Relaxed point defects in Cu4LiBeMg9Al5Te20 (P1)

Each is one defect in a periodic cell, named by the atoms that it adds and removes. Nearby atoms may have rearranged, and its site needn't be the most stable one. Unless it was free, the lattice is the bulk crystal's, which may come from another functional.

Li in place of one Mg atom (Al20Be4Cu16Li5Mg35Te80, charge -1), relaxed in r2SCAN+rVV10:
160
Lattice="-13.8979 0.008 12.2878 -13.9052 0.0125 -12.2933 0.0066 -13.917 -12.2866" pbc="T T T"
Te -14.435 -11.951 -19.846
Li -15.324 -9.776 -18.48
Cu -9.819 -12.496 -18.404
Te -11.895 -13.34 -17.1
Te -7.842 -11.728 -16.89
Te -13.312 -8.938 -16.885
Te -17.346 -10.456 -16.837
Mg -20.839 -13.887 -15.4
Mg -6.937 -13.897 -15.399
Al -16.638 -12.523 -15.399
Mg -12.517 -11.169 -15.422
Al -8.358 -9.687 -15.299
Al -13.887 -6.925 -15.303
Mg -18.101 -8.313 -15.229
Te -18.69 -13.058 -13.836
Te -4.786 -13.065 -13.831
Te -14.643 -11.944 -13.801
Te -10.408 -10.309 -13.802
Te -15.918 -7.479 -13.736
Te -11.87 -6.387 -13.723
Te -20.292 -9.008 -13.63
Cu -13.881 -13.905 -12.298
Mg -23.605 -12.523 -12.31
Mg -9.715 -12.534 -12.308
Cu -19.425 -11.071 -12.323
Cu -5.531 -11.078 -12.323
Be -20.854 -6.973 -12.303
Be -6.969 -6.984 -12.302
Mg -15.202 -9.708 -12.227
Cu -11.077 -8.372 -12.226
Cu -16.757 -5.518 -12.239
Mg -12.617 -4.167 -12.215
Te -18.846 -6.383 -10.957
Te -22.888 -7.504 -10.93
Te -8.993 -7.501 -10.925
Te -25.814 -13.187 -10.781
Te -11.913 -13.209 -10.774
Te -21.372 -11.883 -10.805
Te -7.476 -11.891 -10.801
Te -17.477 -10.402 -10.774
Te -3.567 -10.415 -10.773
Te -15.847 -0.708 -10.774
Te -13.022 -9.095 -10.686
Te -14.8 -4.807 -10.702
Te -10.391 -3.502 -10.694
Mg -22.227 -9.694 -9.307
Mg -8.35 -9.694 -9.311
Al -18.108 -8.318 -9.281
Al -4.251 -8.342 -9.319
Li -13.89 -6.93 -9.26
Mg -19.449 -4.21 -9.286
Al -20.829 -13.88 -9.181
Al -6.927 -13.89 -9.181
Mg -2.749 -12.551 -9.152
Mg -16.639 -12.519 -9.152
Al -26.386 -11.194 -9.182
Al -12.491 -11.166 -9.216
Al -9.738 -5.574 -9.22
Al -15.301 -2.756 -9.197
Mg -11.175 -1.377 -9.096
Te -16.061 -7.732 -7.835
Te -2.209 -7.748 -7.788
Te -24.345 -10.524 -7.679
Te -10.444 -10.544 -7.675
Te -20.133 -8.895 -7.689
Te -6.224 -8.908 -7.686
Te -11.788 -6.108 -7.729
Te -21.586 -4.985 -7.664
Te -7.678 -5 -7.667
Te -17.358 -3.341 -7.657
Te -4.915 -13.352 -7.586
Te -18.812 -13.339 -7.593
Te -14.418 -11.95 -7.555
Te -8.967 -0.527 -7.605
Te -13.361 -2.06 -7.494
Li -15.326 -9.747 -6.219
Mg -11.122 -8.276 -6.195
Mg -16.641 -5.614 -6.22
Mg -2.76 -5.582 -6.157
Cu -12.471 -4.136 -6.202
Be -13.912 -0.029 -6.17
Cu -9.813 -12.495 -6.113
Mg -19.513 -11.091 -6.128
Mg -5.618 -11.111 -6.121
Mg -25.01 -8.306 -6.143
Cu -6.935 -6.954 -6.147
Cu -20.833 -6.941 -6.149
Mg -22.196 -2.761 -6.132
Mg -8.297 -2.782 -6.136
Cu -18.004 -1.39 -6.106
Te -11.886 -13.34 -4.807
Te -15.94 -0.549 -4.787
Te -14.426 -4.927 -4.671
Te -7.84 -11.731 -4.592
Te -17.331 -10.455 -4.551
Te -13.301 -8.948 -4.607
Te -22.789 -7.673 -4.625
Te -8.891 -7.699 -4.632
Te -18.861 -6.223 -4.644
Te -4.967 -6.247 -4.629
Te -0.528 -4.945 -4.65
Te -10.528 -3.455 -4.632
Te -24.424 -3.444 -4.628
Te -19.973 -2.168 -4.585
Te -6.07 -2.179 -4.589
Mg -15.287 -2.754 -3.181
Mg -1.38 -2.749 -3.152
Al -25.107 -1.368 -3.172
Al -11.197 -1.385 -3.179
Al -16.638 -12.517 -3.115
Mg -12.505 -11.157 -3.149
Al -13.881 -6.926 -3.059
Al -8.339 -9.682 -3.01
Mg -18.114 -8.31 -2.96
Mg -23.619 -5.577 -2.995
Mg -9.699 -5.588 -3.017
Al -19.441 -4.242 -3.041
Al -5.532 -4.245 -3.032
Te -13.182 -1.942 -1.55
Te -23.061 -0.772 -1.65
Te -9.159 -0.785 -1.645
Te -14.623 -11.954 -1.523
Te -10.397 -10.314 -1.512
Te -15.906 -7.483 -1.463
Te -17.399 -3.572 -1.536
Te -3.495 -3.588 -1.532
Te -27.068 -1.943 -1.535
Te -11.871 -6.384 -1.45
Te -21.385 -4.989 -1.415
Te -7.481 -5.001 -1.411
Te -20.295 -9.008 -1.346
Mg -15.235 -9.73 0.007
Cu -11.045 -8.35 0.038
Cu -16.774 -5.537 0.026
Mg -12.574 -4.144 0.016
Li -22.28 -2.814 -0.05
Li -8.372 -2.826 -0.047
Mg -18.064 -1.355 -0.006
Mg -4.154 -1.368 -0.002
Cu -27.788 0.019 -0.014
Te -18.848 -6.375 1.334
Te -14.801 -4.767 1.545
Te -20.262 -1.98 1.541
Te -6.358 -1.993 1.546
Te -15.842 -0.723 1.514
Te -13.011 -9.134 1.561
Te -10.395 -3.507 1.599
Mg -13.889 -6.934 3.035
Al -9.687 -5.571 3.035
Mg -19.467 -4.204 3.009
Al -15.299 -2.718 3.132
Mg -11.161 -1.359 3.192
Te -11.738 -6.102 4.603
Te -17.353 -3.351 4.631
Te -8.959 -0.528 4.688
Te -13.342 -2.055 4.803
Cu -12.483 -4.117 6.117
Be -13.906 -0.015 6.125
Cu -17.997 -1.387 6.184
Te -15.933 -0.551 7.507
